Relaxed structures: Im-3m Na(100) on Fm-3m GdSb(100)

9 cells of Na(100) on 8 of GdSb(100), with [010] along [001]; the film is strained by −0.8% and −0.8% in the plane and +1.5% along its normal. The learned potential PET-MAD placed the film on the substrate, for up to three pairs of terminations. DFT then relaxed up to 6 Å on each side of the interface, with the rest of the substrate held and the rest of the film rigid, and the same atoms of each slab alone.

The interface (Gd32Na54Sb32), relaxed in r2SCAN+rVV10:
118
Lattice="8.8078 8.8078 0 -8.8078 8.8078 0 0 0 35.84" pbc="T T F"
Sb -0.002 0.007 6.67
Sb -4.406 4.411 6.67
Sb -0.003 4.411 6.67
Sb 4.401 4.411 6.67
Sb -4.406 8.815 6.67
Sb -0.002 8.815 6.67
Sb 4.401 8.815 6.67
Sb -0.003 13.219 6.67
Gd -2.206 2.21 6.914
Gd 2.198 2.21 6.914
Gd -6.61 6.614 6.914
Gd -2.206 6.614 6.914
Gd 2.198 6.614 6.914
Gd 6.602 6.614 6.914
Gd -2.206 11.018 6.914
Gd 2.198 11.018 6.914
Gd 0.002 0.006 9.822
Gd -4.402 4.41 9.822
Gd 0.002 4.41 9.822
Gd 4.406 4.41 9.822
Gd -4.402 8.814 9.822
Gd 0.002 8.814 9.822
Gd 4.406 8.814 9.822
Gd 0.002 13.218 9.822
Sb -2.203 2.208 9.9
Sb 2.201 2.208 9.9
Sb -6.607 6.612 9.9
Sb -2.203 6.612 9.9
Sb 2.201 6.612 9.9
Sb 6.605 6.612 9.9
Sb -2.203 11.016 9.9
Sb 2.201 11.016 9.9
Sb -0.001 0.005 12.896
Sb -4.398 4.412 12.928
Sb 0.003 4.405 12.928
Sb -4.394 8.812 12.898
Sb 0.015 8.813 12.945
Sb 4.398 8.812 12.944
Sb -4.398 13.214 12.929
Sb 0.003 13.22 12.928
Gd 2.208 2.207 12.957
Gd -6.602 6.61 12.956
Gd -2.187 6.612 12.974
Gd 2.204 6.607 12.99
Gd 6.599 6.612 12.974
Gd -2.187 11.013 12.974
Gd 2.206 11.019 12.99
Gd 6.598 11.013 12.973
Gd -8.783 8.811 15.833
Gd -4.414 8.812 15.835
Gd -0.013 4.36 15.891
Gd -4.375 4.457 15.89
Gd 0.015 8.814 15.927
Gd 4.404 8.812 15.924
Gd -4.376 13.169 15.892
Gd -0.013 13.264 15.891
Sb -6.598 6.648 16.185
Sb -6.599 10.976 16.185
Sb -2.192 6.623 16.267
Sb 6.612 6.623 16.266
Sb -2.193 11.002 16.267
Sb 6.612 11.002 16.261
Sb 2.21 6.565 16.385
Sb 2.211 11.06 16.385
Na -2.638 8.817 18.717
Na 7.061 8.826 18.714
Na 2.212 3.669 18.826
Na -0.233 6.362 18.795
Na 4.666 6.362 18.797
Na -0.233 11.265 18.796
Na 4.673 11.274 18.801
Na 2.218 13.948 18.824
Na 2.221 8.818 18.878
Na -6.6 8.81 19.206
Na -0.848 3.025 20.346
Na -3.516 5.806 20.315
Na -3.518 11.835 20.314
Na -0.852 14.62 20.311
Na 2.22 5.988 21.288
Na -0.519 8.813 21.296
Na 4.964 8.815 21.305
Na 2.218 11.643 21.292
Na -3.873 8.822 22.474
Na 8.32 8.817 22.478
Na 2.227 2.715 22.561
Na 2.225 14.926 22.55
Na -0.832 5.746 22.837
Na 5.274 5.744 22.835
Na -0.835 11.893 22.825
Na 5.271 11.891 22.836
Na 2.221 8.816 23.205
Na -0.714 2.946 24.943
Na -3.65 5.881 24.943
Na 2.222 5.881 24.943
Na -6.586 8.817 24.943
Na -0.714 8.817 24.943
Na 5.158 8.817 24.943
Na -3.65 11.753 24.943
Na 2.222 11.753 24.943
Na -0.714 14.689 24.943
Na 2.214 2.935 27.052
Na -0.722 5.871 27.052
Na 5.15 5.871 27.052
Na -3.658 8.807 27.052
Na 2.214 8.807 27.052
Na 8.086 8.807 27.052
Na -0.722 11.743 27.052
Na 5.15 11.743 27.052
Na 2.214 14.679 27.052
Na -0.721 2.938 29.192
Na -3.657 5.874 29.192
Na 2.215 5.874 29.192
Na -6.593 8.81 29.192
Na -0.721 8.81 29.192
Na 5.151 8.81 29.192
Na -3.657 11.746 29.192
Na 2.215 11.746 29.192
Na -0.721 14.682 29.192

The strained slab of Im-3m Na(100) alone (Na54), relaxed in r2SCAN+rVV10:
54
Lattice="8.8078 8.8078 0 -8.8078 8.8078 0 0 0 24" pbc="T T F"
Na 2.23 2.935 6.689
Na -0.709 5.87 6.687
Na 5.167 5.876 6.68
Na -3.639 8.811 6.692
Na 2.229 8.811 6.675
Na 8.095 8.816 6.689
Na -0.709 11.75 6.677
Na 5.167 11.758 6.684
Na 2.229 14.696 6.693
Na -0.708 2.944 8.873
Na -3.651 5.882 8.873
Na 2.227 5.881 8.866
Na -6.585 8.822 8.88
Na -0.705 8.818 8.867
Na 5.158 8.818 8.873
Na -3.64 11.754 8.873
Na 2.222 11.751 8.861
Na -0.709 14.684 8.874
Na 2.228 2.947 10.968
Na -0.712 5.881 10.964
Na 5.159 5.884 10.969
Na -3.644 8.814 10.965
Na 2.225 8.812 10.967
Na 8.091 8.811 10.969
Na -0.705 11.75 10.973
Na 5.156 11.749 10.967
Na 2.225 14.688 10.962
Na -0.709 2.946 13.076
Na -3.644 5.882 13.076
Na 2.227 5.882 13.076
Na -6.58 8.818 13.076
Na -0.708 8.818 13.076
Na 5.163 8.818 13.076
Na -3.644 11.754 13.076
Na 2.227 11.754 13.076
Na -0.708 14.69 13.076
Na 2.219 2.935 15.185
Na -0.717 5.871 15.185
Na 5.155 5.871 15.185
Na -3.653 8.807 15.185
Na 2.219 8.807 15.185
Na 8.091 8.807 15.185
Na -0.717 11.743 15.185
Na 5.155 11.743 15.185
Na 2.219 14.679 15.185
Na -0.716 2.938 17.325
Na -3.651 5.874 17.325
Na 2.22 5.874 17.325
Na -6.587 8.81 17.325
Na -0.715 8.81 17.325
Na 5.156 8.81 17.325
Na -3.651 11.746 17.325
Na 2.22 11.746 17.325
Na -0.716 14.682 17.325
